Relaxed structures from a DFT study of these cases:
- an O vacancy with added S near the interface of amorphous Al2O3 on amorphous In3GaZn2O8
- an O vacancy near the interface of amorphous Al2O3 on amorphous In3GaZn2O8

They can include metastable forms and reference structures, such as a clean host or a free molecule. Learned potentials proposed many of the starting structures, and made any amorphous part.

A periodic cell (Al52Ga10In30O157SZn20, charge +4), relaxed in r2SCAN:
270
Lattice="11 0 0 0 11 0 0 0 26.1985" pbc="T T T"
O 0.32 10.125 0.22
O 7.523 9.464 0.274
In 8.221 3.509 0.361
In 2.536 3.799 0.615
O 5.542 7.142 0.583
Zn 6.86 0.203 0.829
Zn 3.522 0.406 0.775
O 9.251 5.162 0.984
Ga 5.721 5.268 1.04
In 3.488 7.494 1.095
In 9.391 9.166 1.109
O 5.975 3.2 1.172
O 1.347 7.785 1.176
O 3.848 5.245 1.424
In 0.095 6.098 1.412
Zn 0.044 2.518 1.596
O 3.271 9.729 1.73
O 9.176 2.305 1.753
O 3.296 2.107 1.913
Zn 1.336 9.754 1.95
O 1.029 4.052 2.282
O 9.437 7.519 2.425
O 5.846 0.139 2.492
O 0.857 0.876 2.549
O 8.852 10.594 2.588
Zn 8.459 5.756 2.664
In 5.321 2.162 2.83
O 6.53 5.66 2.756
O 3.996 7.32 3.162
Zn 4.139 5.239 3.401
Ga 10.342 0.182 3.489
Ga 2.336 1.602 3.451
In 4.33 9.548 3.528
Zn 8.878 2.805 3.563
O 0.588 6.597 3.637
O 0.231 9.509 3.619
O 7.177 2.036 3.957
O 9.444 4.58 4.015
Ga 10.195 7.799 4.13
In 7.285 10.754 4.163
O 3.571 0.462 4.262
O 4.722 3.589 4.255
In 0.663 4.526 4.316
Zn 2.351 7.202 4.252
O 6.159 8.989 4.277
In 6.429 6.944 4.538
O 10.068 1.57 4.632
O 2.674 5.372 4.819
O 1.792 2.647 4.88
O 8.546 7.203 5.048
O 2.998 8.796 5.192
Zn 1.223 9.547 5.316
O 8.832 10.23 5.612
In 6.36 2.92 5.671
O 6.861 5.049 5.704
O 10.864 8.201 5.912
Zn 4.319 0.561 6.029
O 6.369 0.583 5.999
In 3.229 3.922 6.094
In 8.975 5.101 6.05
O 0.114 4.907 6.319
O 5.245 7.028 6.321
In 9.17 1.105 6.476
Zn 1.206 1.675 6.475
O 4.535 2.416 6.647
O 8.216 3.035 6.774
O 1.285 10.746 6.782
In 8.874 8.49 6.864
Zn 0.434 6.653 7.022
In 3.938 8.359 7.098
Zn 5.898 5.547 7.321
O 10.71 1.873 7.589
O 4.317 10.385 7.621
O 2.119 2.956 7.69
O 9.406 6.532 7.657
O 1.862 7.867 7.803
In 6.445 10.876 8.012
O 4.23 4.791 8.08
O 7.239 8.886 8.129
Ga 0.969 9.565 8.135
O 8.376 0.683 8.403
In 4 2.653 8.711
O 10.218 9.305 8.766
O 5.973 1.846 8.899
In 7.836 2.86 8.885
O 6.901 4.893 8.902
In 0.414 3.076 9.091
Zn 8.71 5.687 9.228
O 4.415 8.167 9.347
O 9.533 3.953 9.728
Zn 2.428 7.595 9.706
O 1.832 9.761 9.774
In 3.942 10.241 9.837
In 4.973 5.213 10.047
O 3.224 1.207 10.053
In 6.674 8.369 10.078
In 9.284 0.149 10.168
O 6.032 10.442 10.211
O 1.959 3.714 10.346
Ga 10.216 8.172 10.271
O 0.613 7.02 10.401
O 8.599 7.272 10.423
O 10.824 1.47 10.461
Zn 1.422 0.447 10.667
O 4.683 3.301 10.762
Zn 6.023 1.641 10.905
O 8.005 1.778 10.912
O 3.284 6.288 10.986
O 6.136 6.512 11.174
In 1.401 5.418 11.471
O 9.91 9.579 11.524
Ga 3.089 2.593 11.566
In 9.424 2.939 11.901
O 3.645 9.564 12.035
Zn 7.985 6.352 12.082
In 4.545 7.614 12.068
O 2.015 1.199 12.343
O 0.15 3.914 12.357
O 6.291 8.786 12.417
O 5.174 1.359 12.66
O 8.256 4.575 12.742
Zn 5.396 10.476 12.768
O 2.91 3.778 13.015
Ga 9.878 8.957 13.289
O 9.936 1.343 13.358
O 8.618 7.59 13.468
Ga 0.747 1.162 13.641
O 0.532 8.176 13.638
In 2.356 9.252 13.602
Al 1.268 3.941 13.706
O 1.455 5.707 13.657
Zn 3.909 5.188 13.906
O 3.743 7.267 13.925
O 5.571 4.105 14.045
Ga 5.677 2.227 14.175
Al 7.344 4.259 14.19
In 7.023 8.522 14.416
O 7.53 2.51 14.536
O 6.202 10.402 14.63
O 1.197 10.683 14.583
O 1.109 2.575 14.772
Al 0.665 6.805 14.803
O 9.3 9.868 14.836
In 8.977 1.076 15.218
S 10.334 4.498 15.229
O 7.376 5.597 15.397
O 3.043 9.225 15.607
O 10.24 7.215 15.846
Al 3.687 7.551 15.816
O 5.101 1.585 15.861
O 4.111 5.708 15.932
O 5.692 7.615 15.894
O 1.916 6.721 16.04
Al 5.986 0.045 16.235
Al 8.741 6.347 16.349
Al 9.805 8.913 16.272
Al 1.813 10.365 16.276
Al 5.809 5.758 16.384
O 2.823 3.487 16.454
Al 1.167 2.496 16.59
O 10.276 1.947 16.739
O 0.194 4.257 16.668
Al 2.568 5.202 16.691
O 8.177 8.137 16.696
O 7.68 0.319 16.761
O 2.018 0.997 16.877
Al 4.403 2.813 16.983
O 0.265 9.644 16.965
O 5.661 4.095 17.222
O 5.431 9.764 17.333
Al 9.573 3.411 17.52
Al 6.521 8.233 17.47
O 8.779 5.055 17.588
O 3.792 7.653 17.827
O 7.903 2.76 17.899
O 6.587 6.343 17.953
Al 7.148 4.343 18.188
O 2.562 10.12 18.182
Al 7.797 1.083 18.368
O 2.348 5.276 18.418
Al 4.071 9.303 18.367
O 4.115 1.937 18.463
O 1.294 2.608 18.623
Al 2.459 1.018 18.715
Al 0.788 9.557 18.702
Al 2.648 6.917 18.977
O 6.357 0.494 19.189
O 10.092 3.425 19.25
O 1.255 7.922 19.171
O 6.772 8.512 19.22
O 9.257 0.788 19.343
Al 1.097 4.323 19.313
O 10.119 9.056 19.328
O 0.79 0.213 19.491
Al 10.797 1.781 19.511
O 10.972 5.667 19.523
Al 7.142 6.785 19.704
O 7.423 4.679 19.914
Al 4.971 1.466 19.995
Al 9.341 4.994 20.024
O 8.858 6.768 20.005
Al 10.604 7.389 19.95
O 4.471 9.284 20.145
Al 6.303 9.926 20.34
Al 9.393 10.294 20.304
O 3.254 0.8 20.417
O 3.384 6.71 20.552
O 1.86 4.232 20.946
O 5.864 6.349 20.857
O 5.818 2.774 20.962
O 7.894 10.179 21.11
O 0.426 1.902 21.212
Al 6.046 4.592 21.336
Al 4.774 7.712 21.326
O 5.467 0.296 21.421
Al 0.917 0.184 21.464
O 1.972 9.766 21.516
Al 3.705 10.38 21.533
O 9.721 4.658 21.727
Al 2.918 5.468 21.703
O 0.067 7.386 21.665
O 10.359 10.425 21.74
O 6.131 8.729 21.96
Al 1.333 3.031 22.15
O 4.329 4.539 22.234
Al 6.405 1.615 22.294
Al 1.622 8.139 22.416
O 8.087 2.168 22.65
Al 0.069 5.735 22.603
O 3.571 8.307 22.564
Al 7.5 9.512 22.703
O 7.106 4.786 22.826
O 1.854 6.302 22.813
Al 8.659 3.89 22.914
O 2.743 2.376 23.01
O 0.614 4.035 23.335
O 3.893 10.862 23.346
O 0.959 0.434 23.404
Al 10.408 10.006 23.445
Al 4.109 3.358 23.535
O 8.953 8.87 23.497
O 6.98 0.039 23.604
O 5.535 2.318 23.705
Al 2.583 0.847 23.904
O 0.696 8.812 23.878
O 10.011 5.89 24.013
O 4.982 6.464 23.988
Al 6.507 5.745 24.221
Al 4.105 7.919 24.201
Al 8.399 1.376 24.256
Al 5.342 10.791 24.383
Al 9.256 7.37 24.493
O 9.772 0.311 24.575
O 9.217 3.371 24.554
O 7.539 7.079 24.838
O 5.369 9.08 24.806
Al 10.909 4.045 24.941
O 3.98 3.392 25.308
O 2.786 8.075 25.341
Al 0.426 0.698 25.389
O 2.243 0.736 25.583
Al 5.635 2.572 25.623
O 6.529 4.589 25.566
Al 0.991 8.453 25.646
O 7.4 1.749 25.685
O 0.301 2.438 25.843
Al 6.533 8.192 25.817
O 5.121 0.749 25.866
O 10.234 7.817 25.884
O 1 5.016 25.976

A periodic cell (Al52Ga10In30O157SZn20, charge +4), relaxed in r2SCAN:
270
Lattice="11 0 0 0 11 0 0 0 26.1985" pbc="T T T"
O 0.384 10.082 0.201
In 8.32 3.469 0.321
O 7.55 9.421 0.257
In 2.545 3.727 0.575
O 5.598 7.075 0.619
Zn 6.926 0.176 0.833
Zn 3.59 0.342 0.762
O 9.277 5.126 1.043
Ga 5.752 5.186 1.048
In 3.529 7.415 1.098
In 9.421 9.135 1.089
O 5.979 3.154 1.162
O 1.385 7.729 1.214
O 3.862 5.181 1.403
In 0.122 6.038 1.414
Zn 0.059 2.502 1.56
O 9.204 2.236 1.726
O 3.293 9.666 1.717
O 3.301 2.053 1.893
Zn 1.354 9.723 1.943
O 1.056 4.006 2.303
O 9.421 7.489 2.408
O 5.841 0.092 2.467
O 0.852 0.816 2.521
O 8.826 10.55 2.557
Zn 8.455 5.731 2.68
In 5.312 2.115 2.794
O 6.539 5.572 2.778
O 4.027 7.228 3.19
Ga 10.313 0.166 3.441
Ga 2.311 1.569 3.409
Zn 4.059 5.154 3.367
Zn 8.882 2.778 3.511
In 4.327 9.519 3.509
O 0.185 9.467 3.59
O 0.543 6.518 3.679
O 7.168 2.01 3.914
O 9.469 4.528 4.112
Ga 10.162 7.753 4.089
In 7.274 10.722 4.124
O 3.55 0.432 4.236
O 4.661 3.526 4.234
Zn 2.325 7.134 4.202
O 6.133 8.965 4.299
In 0.622 4.44 4.351
In 6.308 6.893 4.494
O 10.049 1.537 4.61
O 2.589 5.312 4.846
O 1.744 2.579 4.858
O 8.475 7.123 4.993
O 2.93 8.758 5.118
Zn 1.144 9.487 5.279
In 6.367 2.886 5.612
O 8.824 10.218 5.569
O 6.782 4.992 5.7
O 10.785 8.123 5.895
Zn 4.308 0.55 5.976
O 6.355 0.574 5.961
In 3.232 3.802 6.001
In 8.875 5.085 6.071
O 5.166 6.99 6.301
Zn 1.198 1.513 6.439
In 9.148 1.086 6.458
O 0.058 4.748 6.613
O 4.589 2.382 6.652
In 8.775 8.439 6.719
O 8.184 3.017 6.815
O 1.31 10.621 6.777
In 3.831 8.35 6.986
Zn 0.326 6.617 7.055
Zn 5.782 5.473 7.287
O 10.696 1.711 7.621
O 2.141 2.883 7.595
O 4.272 10.4 7.603
O 9.269 6.518 7.669
O 1.73 7.829 7.799
O 7.102 8.907 7.854
In 6.364 10.907 7.963
O 4.147 4.726 8.117
Ga 0.865 9.525 8.135
O 8.269 0.656 8.394
In 0.301 3.438 8.504
In 3.95 2.599 8.661
O 10.126 9.305 8.837
In 7.769 2.824 8.893
O 5.879 1.79 9.038
O 6.815 4.861 8.967
O 4.271 8.101 9.12
Zn 8.602 5.677 9.286
In 6.393 8.151 9.586
O 9.539 3.957 9.712
Zn 2.334 7.634 9.68
O 1.765 9.734 9.763
In 3.862 10.213 9.782
O 3.141 1.198 10.024
In 4.864 5.218 10.011
In 9.189 0.004 10.096
O 1.541 3.622 10.311
O 8.401 7.369 10.328
Ga 10.1 8.134 10.316
O 5.97 10.138 10.259
O 0.503 6.985 10.409
O 10.688 1.323 10.464
Zn 1.349 0.471 10.581
O 4.466 3.36 10.838
O 7.929 1.843 10.903
O 3.19 6.33 10.938
Zn 5.934 1.916 11.014
O 5.946 6.635 11.091
In 1.391 5.376 11.324
Ga 2.828 2.67 11.434
In 9.655 2.703 11.645
O 9.85 9.484 11.623
O 3.625 9.48 11.939
Zn 7.56 7.261 12.086
O 1.929 1.303 12.301
In 4.419 7.503 12.259
Zn 5.516 10.348 12.324
O 10.8 4.345 12.649
O 5.316 1.187 12.656
O 6.183 8.61 12.803
O 2.53 4.106 12.863
O 8.275 4.737 12.867
S 9.632 5.591 13.155
O 9.97 1.392 13.334
Ga 9.957 8.938 13.416
O 8.566 7.684 13.642
In 2.403 9.264 13.647
Ga 0.761 1.158 13.677
O 0.544 8.055 13.821
Al 1.102 4.029 13.903
O 5.569 3.779 13.969
O 3.381 7.399 13.983
Ga 5.936 1.811 14.254
Al 7.24 4.213 14.299
Zn 3.845 4.482 14.348
O 7.681 2.531 14.596
O 1.21 10.673 14.575
In 7.057 8.808 14.685
O 1.013 2.593 14.777
O 6.458 10.786 14.752
O 1.216 5.385 14.896
O 9.382 9.914 14.916
In 9.065 1.093 15.287
Al 0.667 7.003 15.278
O 7.277 5.624 15.375
O 3.159 9.376 15.65
O 4.033 5.765 15.855
Al 3.659 7.632 15.87
O 5.634 7.686 15.912
O 5.258 1.65 16.015
O 10.115 7.251 16.095
O 2.969 3.527 16.234
Al 1.882 10.428 16.308
Al 5.725 5.837 16.406
O 1.965 7.079 16.448
Al 9.769 9.014 16.449
Al 6.151 0.169 16.467
Al 8.511 6.477 16.506
Al 1.208 2.555 16.603
Al 2.219 5.202 16.588
O 10.355 2.035 16.679
O 8.05 8.338 16.679
O 7.888 0.28 16.91
O 2.086 1.065 16.869
Al 4.458 2.901 17.017
O 0.321 9.7 16.981
O 0.583 4.211 17.158
O 5.707 4.197 17.242
O 8.858 5.001 17.387
O 5.47 9.845 17.39
Al 9.821 3.511 17.521
Al 6.409 8.271 17.54
O 6.816 6.417 17.834
O 8.032 2.759 17.885
O 4.034 7.71 17.903
Al 7.275 4.308 18.117
O 2.606 10.172 18.192
O 2.556 5.258 18.357
Al 4.11 9.378 18.428
Al 7.94 1.135 18.468
O 4.17 2.019 18.488
Al 0.867 9.566 18.723
Al 2.525 1.055 18.753
O 1.399 2.498 18.781
Al 2.757 6.907 18.889
Al 1.167 4.327 19.089
O 6.435 0.534 19.178
O 1.371 7.942 19.182
O 10.141 3.412 19.297
O 6.795 8.494 19.259
O 10.168 9.034 19.267
O 9.358 0.799 19.443
O 0.052 5.67 19.488
O 0.835 0.161 19.586
Al 10.891 1.791 19.617
Al 7.242 6.767 19.707
O 7.507 4.732 19.834
Al 10.714 7.374 19.927
Al 5.05 1.498 19.986
O 8.955 6.769 19.983
Al 9.451 4.987 20.057
O 4.535 9.328 20.183
Al 9.493 10.258 20.322
O 3.367 0.8 20.408
Al 6.371 9.93 20.372
O 3.464 6.726 20.501
O 5.941 6.351 20.841
O 5.921 2.801 20.935
O 1.896 4.234 20.852
O 7.979 10.132 21.11
O 0.46 1.86 21.317
Al 6.096 4.606 21.323
Al 4.825 7.709 21.307
O 5.572 0.326 21.429
Al 0.96 0.146 21.532
Al 3.783 10.412 21.546
Al 2.961 5.453 21.601
O 0.144 7.386 21.647
O 2.07 9.773 21.567
O 9.771 4.654 21.756
O 10.428 10.337 21.779
O 6.18 8.723 21.972
Al 1.423 3.057 22.092
O 4.374 4.531 22.182
Al 6.455 1.663 22.282
Al 1.706 8.113 22.411
Al 0.162 5.732 22.586
O 3.642 8.247 22.581
O 8.147 2.114 22.69
Al 7.576 9.457 22.702
O 7.167 4.752 22.808
O 1.943 6.279 22.766
Al 8.721 3.843 22.926
O 2.808 2.353 22.976
O 0.72 4.04 23.305
O 3.971 10.854 23.347
O 1.024 0.376 23.463
Al 4.152 3.372 23.514
O 9.01 8.809 23.513
Al 10.473 9.929 23.483
O 7.049 10.952 23.647
O 5.593 2.341 23.686
Al 2.656 0.843 23.912
O 0.766 8.745 23.892
O 10.148 5.897 24.022
O 5.036 6.372 24.041
Al 8.382 1.204 24.248
Al 6.574 5.679 24.233
Al 4.144 7.823 24.211
Al 5.398 10.706 24.398
Al 9.317 7.32 24.511
O 9.818 0.248 24.589
O 9.299 3.443 24.565
O 5.392 9 24.826
Al 10.99 4.063 24.898
O 7.599 7.015 24.853
O 4.017 3.362 25.287
Al 0.498 0.673 25.368
O 2.829 7.986 25.359
O 2.319 0.721 25.591
Al 5.687 2.552 25.602
O 6.59 4.516 25.567
O 7.453 1.714 25.67
Al 1.044 8.391 25.66
O 5.182 0.711 25.848
O 0.392 2.43 25.809
Al 6.572 8.122 25.828
O 10.281 7.78 25.905
O 1.054 5.006 25.978

A periodic cell (Al52Ga10In30O157SZn20, charge +3, net moment 1 μB), relaxed in r2SCAN:
270
Lattice="11 0 0 0 11 0 0 0 26.1985" pbc="T T T"
O 0.365 10.069 0.2
O 7.551 9.427 0.258
In 8.268 3.474 0.363
In 2.537 3.737 0.588
O 5.571 7.088 0.591
Zn 6.94 0.191 0.829
Zn 3.581 0.35 0.767
O 9.26 5.132 1.015
Ga 5.74 5.206 1.043
In 3.513 7.431 1.101
In 9.421 9.128 1.088
O 5.971 3.165 1.161
O 1.372 7.724 1.197
O 3.853 5.195 1.398
In 0.116 6.026 1.413
Zn 0.052 2.479 1.582
O 9.193 2.24 1.727
O 3.289 9.672 1.716
O 3.296 2.062 1.885
Zn 1.352 9.723 1.946
O 1.046 4.003 2.292
O 9.444 7.478 2.393
O 5.854 0.103 2.452
O 0.856 0.806 2.531
O 8.844 10.55 2.55
Zn 8.464 5.729 2.682
In 5.309 2.116 2.804
O 6.544 5.599 2.753
O 4.026 7.246 3.175
Ga 2.318 1.572 3.412
Zn 4.083 5.181 3.371
Ga 10.317 0.144 3.478
Zn 8.895 2.784 3.521
In 4.338 9.525 3.507
O 0.206 9.457 3.59
O 0.569 6.515 3.656
O 7.175 2.023 3.901
O 9.485 4.543 4.093
Ga 10.187 7.744 4.08
In 7.289 10.734 4.122
O 3.596 0.461 4.215
O 4.686 3.551 4.225
Zn 2.341 7.15 4.224
O 6.158 8.969 4.263
In 0.645 4.446 4.356
In 6.34 6.907 4.503
O 10.072 1.557 4.598
O 2.611 5.323 4.832
O 1.776 2.595 4.853
O 8.505 7.139 4.979
O 2.957 8.781 5.113
Zn 1.163 9.486 5.296
O 8.887 10.238 5.526
In 6.393 2.901 5.611
O 6.809 5.016 5.679
O 6.382 0.574 5.947
O 10.823 8.113 5.875
Zn 4.331 0.559 5.975
In 3.271 3.839 6.014
In 8.903 5.097 6.066
O 5.154 6.994 6.279
Zn 1.245 1.53 6.444
In 9.183 1.101 6.458
O 4.615 2.393 6.637
O 0.096 4.768 6.583
In 8.834 8.464 6.712
O 8.213 3.038 6.792
O 1.331 10.638 6.778
In 3.868 8.386 7.003
Zn 0.361 6.634 7.072
Zn 5.824 5.51 7.281
O 10.733 1.75 7.597
O 2.178 2.901 7.59
O 4.284 10.425 7.599
O 9.314 6.527 7.651
O 1.775 7.859 7.788
O 7.12 8.9 7.781
In 6.394 10.914 7.96
O 4.183 4.735 8.089
Ga 0.92 9.562 8.166
O 8.3 0.685 8.375
In 0.333 3.471 8.486
In 3.98 2.608 8.657
O 10.173 9.32 8.828
In 7.798 2.841 8.883
O 6.862 4.872 8.931
O 5.905 1.812 9.018
O 4.319 8.15 9.165
Zn 8.643 5.696 9.275
In 6.476 8.206 9.575
O 9.575 3.972 9.706
Zn 2.384 7.64 9.662
O 1.838 9.748 9.791
In 3.942 10.254 9.832
O 3.163 1.217 10.042
In 4.916 5.216 9.989
In 9.124 10.998 10.137
O 6.056 10.209 10.173
O 1.564 3.624 10.294
O 8.476 7.386 10.313
Ga 10.166 8.164 10.316
O 0.563 7.004 10.388
O 10.677 1.285 10.456
Zn 1.359 0.482 10.588
O 4.505 3.366 10.823
O 7.946 1.871 10.909
O 3.239 6.336 10.927
Zn 5.957 1.83 10.992
O 6.017 6.633 11.041
In 1.414 5.381 11.3
Ga 2.862 2.689 11.421
In 9.707 2.71 11.615
O 9.952 9.477 11.661
Zn 7.617 7.223 12.051
In 4.493 7.597 12.127
O 3.673 9.562 12.072
O 1.892 1.377 12.299
O 5.273 1.316 12.707
O 10.838 4.313 12.688
O 2.575 4.176 12.826
O 6.252 8.611 12.751
Zn 5.446 10.419 12.812
O 8.327 4.87 12.855
S 9.739 5.627 13.182
O 9.955 1.4 13.352
Ga 9.987 8.922 13.431
O 8.627 7.623 13.627
In 2.365 9.118 13.65
Ga 0.754 1.13 13.687
Al 1.191 3.989 13.903
O 5.547 4.106 13.945
O 3.524 7.206 13.928
O 0.55 7.974 13.896
Zn 3.869 5.168 14.018
Ga 5.762 2.207 14.202
Al 7.279 4.366 14.255
O 1.21 10.614 14.54
O 7.591 2.65 14.553
In 7.082 8.649 14.677
O 6.269 10.542 14.683
O 1.059 2.558 14.785
O 1.282 5.335 14.925
O 9.359 9.888 14.918
In 8.996 1.15 15.24
Al 0.637 6.912 15.348
O 7.309 5.677 15.432
O 3.128 9.285 15.617
O 5.192 1.674 15.906
O 4.016 5.728 15.955
Al 3.662 7.586 15.967
O 5.615 7.646 15.954
O 10.094 7.205 16.16
Al 6.03 0.131 16.312
Al 1.854 10.376 16.279
O 2.893 3.46 16.402
Al 5.725 5.796 16.447
Al 9.76 8.986 16.436
O 1.956 7.039 16.485
O 10.321 2.022 16.645
Al 1.22 2.539 16.618
Al 2.255 5.144 16.622
Al 8.494 6.466 16.625
O 8.043 8.335 16.716
O 7.75 0.322 16.788
O 2.036 1.001 16.872
Al 4.424 2.875 17.025
O 0.309 9.653 16.976
O 0.538 4.191 17.185
O 5.703 4.154 17.269
O 5.427 9.856 17.383
Al 9.809 3.478 17.527
O 8.832 4.968 17.466
Al 6.393 8.287 17.547
O 8.018 2.711 17.89
O 6.806 6.411 17.866
O 4.012 7.7 17.936
Al 7.258 4.24 18.158
O 2.586 10.125 18.188
Al 7.891 1.07 18.407
O 2.53 5.242 18.403
O 4.187 1.921 18.465
Al 4.1 9.371 18.458
Al 2.504 1.011 18.743
Al 0.846 9.532 18.719
O 1.381 2.461 18.783
Al 2.732 6.889 18.919
Al 1.133 4.299 19.092
O 6.439 0.481 19.215
O 1.344 7.917 19.206
O 10.12 3.372 19.307
O 6.771 8.49 19.267
O 10.145 9.002 19.268
O 9.335 0.738 19.367
O 0.02 5.647 19.491
O 0.814 0.127 19.582
Al 10.864 1.75 19.602
Al 7.209 6.758 19.716
O 7.475 4.689 19.863
Al 10.685 7.347 19.936
Al 5.039 1.452 19.997
Al 9.422 4.959 20.041
O 8.922 6.743 19.974
O 4.518 9.302 20.203
Al 9.468 10.233 20.312
O 3.34 0.767 20.409
Al 6.356 9.916 20.39
O 3.438 6.713 20.533
O 5.915 6.329 20.846
O 5.888 2.766 20.949
O 1.86 4.214 20.867
O 7.964 10.124 21.123
O 0.431 1.832 21.307
Al 6.076 4.575 21.327
Al 4.811 7.686 21.338
O 5.54 0.295 21.442
Al 0.942 0.122 21.522
Al 2.93 5.43 21.616
O 2.042 9.746 21.564
Al 3.758 10.38 21.561
O 9.757 4.64 21.738
O 0.108 7.361 21.658
O 10.405 10.323 21.771
O 6.175 8.705 21.987
Al 1.383 3.032 22.095
O 4.35 4.513 22.186
Al 6.453 1.617 22.302
Al 1.677 8.094 22.416
Al 0.123 5.706 22.593
O 3.618 8.257 22.587
O 8.136 2.138 22.656
Al 7.555 9.478 22.723
O 7.147 4.757 22.813
O 1.907 6.257 22.78
Al 8.706 3.865 22.922
O 2.776 2.341 22.981
O 0.671 4.008 23.314
O 3.949 10.847 23.355
O 1.005 0.358 23.455
Al 4.13 3.349 23.511
O 8.987 8.816 23.526
Al 10.449 9.934 23.482
O 7.03 0.001 23.624
O 5.575 2.33 23.689
Al 2.631 0.829 23.913
O 0.738 8.736 23.888
O 10.049 5.846 24.001
O 5.02 6.398 23.999
Al 6.548 5.694 24.227
Al 4.139 7.85 24.215
Al 8.445 1.338 24.262
Al 5.392 10.736 24.395
Al 9.29 7.311 24.506
O 9.807 0.264 24.586
O 9.268 3.333 24.553
O 5.394 9.025 24.819
Al 10.966 3.993 24.918
O 7.573 7.024 24.853
O 3.996 3.361 25.284
Al 0.483 0.651 25.379
O 2.818 8.001 25.354
O 2.3 0.7 25.592
Al 5.666 2.553 25.604
O 6.565 4.529 25.558
O 7.434 1.724 25.676
Al 1.028 8.385 25.655
O 0.372 2.399 25.822
Al 6.563 8.141 25.827
O 5.163 0.723 25.85
O 10.27 7.763 25.888
O 1.022 4.981 25.963
